Relaxed structures: CdBr2 on BiITe

In the stack, the two sheets are strained by up to about 3% to share a cell.

The stack (Bi7Br18Cd9I7Te7), relaxed in r2SCAN+rVV10:
48
Lattice="11.7401 0 0 -5.87 10.1672 0 0 0 24.5727" pbc="T T F"
I 5.032 0.969 7.035
I 0.839 2.42 7.036
I 8.386 3.874 7.036
I 4.193 5.324 7.037
I 0 6.778 7.032
I -4.195 8.23 7.035
I 3.354 9.684 7.035
Bi 7.543 1.453 9.079
Bi 3.357 2.907 9.08
Bi -0.838 4.361 9.077
Bi 6.709 5.808 9.083
Bi 2.514 7.263 9.079
Bi -1.675 8.712 9.078
Bi -5.87 10.165 9.074
Te 2.518 0.473 10.741
Te 10.063 1.946 10.736
Te 5.021 7.744 10.749
Te 5.872 3.39 10.761
Te 1.685 4.842 10.753
Te -2.515 6.295 10.759
Te 0.835 9.201 10.76
Br 2.264 1.313 14.399
Br 6.18 1.298 14.373
Br 10.094 1.289 14.405
Br 0.298 4.687 14.384
Br 4.222 4.692 14.371
Br 8.134 4.684 14.373
Br -1.645 8.084 14.373
Br 2.272 8.072 14.375
Br 6.192 8.081 14.389
Cd 0.311 0.169 16.004
Cd 4.225 0.168 15.998
Cd 8.135 0.168 15.997
Cd -1.647 3.561 16
Cd 2.268 3.561 16
Cd 6.18 3.559 15.995
Cd -3.602 6.948 15.997
Cd 0.309 6.949 15.996
Cd 4.222 6.947 15.994
Br 0.309 2.431 17.611
Br 4.226 2.429 17.608
Br 8.136 2.43 17.607
Br -1.648 5.82 17.608
Br 2.265 5.817 17.607
Br 6.179 5.818 17.606
Br -3.601 9.209 17.609
Br 0.31 9.207 17.606
Br 4.223 9.203 17.61
